Relaxed surfaces of Ca3As2O8 (C2/c)

Miller indices refer to the conventional cell with roughly a = 9.6 Å, b = 5.4 Å, c = 13.0 Å, beta = 104.0°. A slab's termination, or an adsorbate's site, needn't be the most stable one. Unless it was free, the lattice is the bulk crystal's, which may come from another functional.

A (001) slab (4 As, 6 Ca and 16 O atoms), relaxed in r2SCAN:
26
Lattice="5.3855 0 0 -2.6928 4.7985 0 0 0 26.3167" pbc="T T F"
O 0.439 0.249 7.676
Ca 1.41 2.351 7.708
O 3.741 2.383 8.052
O 0.317 4.324 8.341
As -1.32 3.966 8.575
O 1.031 2.024 9.791
Ca 4.306 0.753 9.932
O -1.841 4.042 10.18
As 1.328 2.309 11.411
O 2.891 1.826 11.841
O 0.956 3.923 11.767
O 0.194 1.275 12.144
Ca -1.36 3.966 12.449
Ca 4.053 0.833 13.868
O 2.499 3.523 14.173
O 1.736 0.875 14.55
O -0.198 2.973 14.476
As 1.365 2.49 14.906
O 4.534 0.757 16.136
Ca -1.613 4.046 16.384
O 1.662 2.775 16.526
As 4.012 0.833 17.741
O 2.376 0.474 17.976
O -1.048 2.415 18.265
Ca 1.282 2.448 18.609
O 2.254 4.549 18.641

A (10-2) slab (16 As, 24 Ca and 64 O atoms), relaxed in r2SCAN:
104
Lattice="5.3855 0 0 0 20.408 0 0 0 26.4949" pbc="T T F"
O 0.526 9.954 7.572
O 4.86 20.158 7.572
O 5.231 6.786 7.694
O 0.155 16.99 7.694
O 2.723 6.941 7.977
O 2.663 17.145 7.977
O 4.52 2.476 8.218
O 0.866 12.68 8.218
As 1.217 6.692 8.64
As 4.168 16.896 8.64
As 4.228 0.839 8.655
Ca 3.98 5.036 8.675
Ca 4.231 8.767 8.659
As 1.157 11.043 8.655
Ca 1.405 15.24 8.675
Ca 1.155 18.971 8.659
O 2.569 0.631 9.011
O 2.816 10.835 9.011
Ca 1.257 2.631 9.094
Ca 4.128 12.835 9.094
O 1.176 5.038 9.182
O 4.209 15.242 9.182
O 0.928 7.741 9.941
O 4.457 17.945 9.941
O 5.186 0.545 10.08
O 0.199 10.749 10.08
O 2.936 3.335 10.416
O 2.45 13.539 10.416
O 3.691 6.113 10.607
O 1.694 16.317 10.607
O 0.233 3.147 11.167
O 3.696 8.805 11.19
O 5.153 13.351 11.167
O 1.69 19.009 11.19
As 4.008 2.995 11.673
Ca 1.59 5.14 11.691
Ca 1.311 9.134 11.681
As 1.377 13.199 11.673
Ca 3.796 15.344 11.691
Ca 4.075 19.338 11.681
As 3.982 7.238 11.807
As 1.404 17.442 11.807
Ca 1.296 0.96 11.94
Ca 4.09 11.164 11.94
O 3.651 1.457 12.318
O 1.735 11.661 12.318
O 0.102 7.043 12.54
O 5.283 17.247 12.54
O 3.599 4.17 12.794
O 1.787 14.374 12.794
O 2.788 6.893 12.98
O 2.598 17.097 12.98
O 5.291 9.739 13.515
O 0.095 19.943 13.515
O 0.906 2.258 13.701
O 4.48 12.462 13.701
O 2.591 9.588 13.955
O 2.795 19.792 13.955
O 0.958 4.971 14.177
O 4.427 15.175 14.177
Ca 3.989 5.468 14.555
Ca 1.397 15.672 14.555
As 4.096 9.394 14.688
As 1.289 19.598 14.688
Ca 4.283 1.287 14.804
As 1.315 3.433 14.821
Ca 1.382 7.497 14.814
Ca 1.103 11.491 14.804
As 4.07 13.637 14.821
Ca 4.004 17.701 14.814
O 2.926 3.281 15.328
O 4.383 7.827 15.305
O 2.46 13.485 15.328
O 1.003 18.031 15.305
O 0.998 0.315 15.888
O 4.387 10.519 15.888
O 0.243 3.093 16.079
O 5.143 13.297 16.079
O 2.493 5.883 16.415
O 2.892 16.087 16.415
O 1.764 8.891 16.554
O 3.621 19.095 16.554
O 3.869 1.39 17.312
O 1.516 11.594 17.312
Ca 3.95 3.797 17.401
Ca 1.435 14.001 17.401
O 5.262 5.797 17.484
O 0.123 16.001 17.484
Ca 1.288 1.392 17.82
As 1.535 5.589 17.84
Ca 3.847 7.865 17.836
Ca 4.098 11.596 17.82
As 3.85 15.793 17.84
Ca 1.538 18.069 17.836
As 1.475 9.94 17.855
As 3.91 20.144 17.855
O 1.827 3.952 18.277
O 3.559 14.156 18.277
O 5.356 9.691 18.518
O 0.03 19.895 18.518
O 2.848 9.846 18.801
O 2.538 20.05 18.801
O 2.167 6.678 18.922
O 3.219 16.882 18.922

A (113) slab (16 As, 24 Ca and 64 O atoms), relaxed in r2SCAN with the first 42 atoms held:
104
Lattice="5.5024 0 0 -0.3292 20.0667 0 0 0 26.7574" pbc="T T F"
O 5.155 6.668 11.166
O 1.411 12.236 11.315
O 3.733 2.373 11.578
Ca 4.043 8.832 11.777
As 3.834 16.658 11.807
Ca 1.277 2.644 11.889
Ca 3.994 4.669 11.921
As 1.205 6.566 11.855
Ca 3.861 12.674 11.892
Ca 1.081 14.706 11.918
As 4.066 0.747 11.955
As 1.108 10.722 12.003
Ca 0.899 18.548 12.033
O 1.538 4.941 12.232
O 3.531 15.144 12.495
O 0.116 0.645 12.644
O 5.154 10.789 12.881
O 4.118 17.863 12.932
O 2.849 0.153 12.967
O 2.353 10.194 13.034
O 1.155 7.308 13.353
O 1.151 16.416 13.405
O -0.047 13.53 13.723
O 5.289 3.504 13.79
O 3.691 5.86 13.825
O 2.654 12.934 13.876
O 2.52 3.012 14.114
O 4.278 8.579 14.263
O 0.768 18.783 14.526
Ca 1.408 5.175 14.724
As 4.072 2.91 14.802
Ca 1.226 9.017 14.839
As 1.199 13.002 14.755
Ca 3.815 19.054 14.836
Ca 1.359 1.013 14.868
As 3.974 7.065 14.95
Ca 3.948 11.05 14.865
As 1.101 17.157 14.902
Ca 3.766 14.891 14.98
O 4.405 1.284 15.179
O 0.896 11.487 15.442
O 2.653 17.055 15.591
O 0.359 3.491 7.592
O 3.201 13.293 7.793
O 5.296 0.299 7.852
O 2.685 0.524 7.991
O 2.401 10.328 8.139
O 5.304 10.69 8.169
O 0.725 6.183 8.415
O 4.144 15.973 8.368
As 1.209 0.288 8.746
As 0.959 4.503 8.758
Ca 1.279 12.317 8.847
Ca 3.547 18.758 8.784
Ca 4.247 2.226 8.859
Ca 1.052 8.552 8.875
As 3.89 10.187 8.89
As 3.633 14.438 8.921
O 4.14 8.487 9.088
Ca 0.877 16.422 9.125
O 2.599 4.31 9.208
Ca 3.975 6.222 9.179
O 0.977 18.705 9.303
O 2.129 14.576 9.778
O 1.023 1.427 9.976
O 4.842 13.813 9.97
O 5.37 4.166 10.064
O 3.707 10.814 10.455
O 3.746 19.969 10.527
O 2.432 7.135 10.839
O 2.604 17.171 10.774
O 0.806 9.504 10.892
O -0.167 16.56 11.016
O 2.473 7.163 15.742
O 1.5 14.22 15.865
O -0.125 16.589 15.919
O 5.205 6.552 15.983
O 4.063 3.755 16.23
O 4.102 12.91 16.302
O 2.439 19.557 16.693
O 1.613 2.23 16.781
O 2.967 9.91 16.787
O 0.177 9.147 16.979
O 1.329 5.019 17.455
O -0.293 19.413 17.549
Ca 1.43 7.302 17.632
Ca 3.834 17.501 17.578
O 3.669 15.237 17.669
As 4.176 9.286 17.837
Ca 3.891 1.43 17.898
Ca 1.028 11.407 17.91
As 3.918 13.536 17.867
Ca 1.255 15.172 17.882
As 1.427 3.368 18.011
Ca 4.262 4.965 17.973
As 1.347 19.22 17.999
O 1.581 17.54 18.343
O 3.665 7.75 18.39
O 2.505 13.033 18.589
O -0.095 13.395 18.618
O -0.049 3.133 18.766
O 2.842 3.358 18.905
O 4.608 10.43 18.964
O 2.277 0.166 19.165

A (10-1) slab (12 As, 18 Ca and 48 O atoms), relaxed in r2SCAN:
78
Lattice="5.3855 0 0 0 14.1541 0 0 0 27.5636" pbc="T T F"
O 4.613 0.314 7.311
O 3.466 7.391 7.311
Ca 1.272 0.911 8.036
O 3.147 4.703 8.034
Ca 1.42 7.988 8.036
O 4.931 11.78 8.034
As 3.777 6.189 8.444
As 4.302 13.266 8.444
O 0.051 6.205 8.856
O 2.641 13.282 8.856
O 2.516 2.165 9.397
O 0.177 9.242 9.397
O 0.012 2.463 9.521
O 2.681 9.54 9.521
Ca 1.478 4.451 9.635
Ca 1.215 11.528 9.635
O 2.793 6.647 9.829
O 5.285 13.724 9.829
As 3.902 2.548 10.283
As 4.176 9.625 10.283
O 3.63 4.091 10.89
O 4.449 11.168 10.89
Ca 1.267 0.969 11.253
Ca 1.426 8.046 11.253
O 3.789 1.424 11.572
O 4.289 8.501 11.572
O 0.953 5.582 11.762
O 1.74 12.659 11.762
Ca 3.979 6.083 11.984
Ca 4.099 13.16 11.984
O 0.964 2.92 12.295
O 1.729 9.997 12.295
As 1.299 4.418 12.966
As 1.394 11.495 12.966
O 0.172 0.333 13.34
O 2.521 7.41 13.34
O 2.864 4.537 13.578
O 5.214 11.614 13.578
Ca 4.273 2.443 13.782
Ca 3.806 9.52 13.782
O 2.864 0.349 13.985
O 5.214 7.426 13.985
O 0.172 4.553 14.223
O 2.521 11.63 14.223
As 1.299 0.468 14.598
As 1.394 7.545 14.598
O 0.964 1.966 15.268
O 1.729 9.043 15.268
Ca 4.099 5.88 15.579
Ca 3.979 12.957 15.579
O 1.74 6.381 15.801
O 0.953 13.458 15.801
O 3.789 3.462 15.991
O 4.289 10.539 15.991
Ca 1.267 3.917 16.31
Ca 1.426 10.994 16.31
O 3.63 0.795 16.674
O 4.449 7.872 16.674
As 3.902 2.338 17.281
As 4.176 9.415 17.281
O 5.285 5.316 17.734
O 2.793 12.393 17.734
Ca 1.478 0.435 17.929
Ca 1.215 7.512 17.929
O 0.012 2.423 18.042
O 2.681 9.5 18.042
O 2.516 2.721 18.166
O 0.177 9.798 18.166
O 2.641 5.758 18.708
O 0.051 12.835 18.708
As 4.302 5.774 19.12
As 3.777 12.851 19.12
O 3.147 0.183 19.529
Ca 1.272 3.975 19.527
O 4.931 7.26 19.529
Ca 1.42 11.052 19.527
O 4.613 4.572 20.252
O 3.466 11.65 20.252
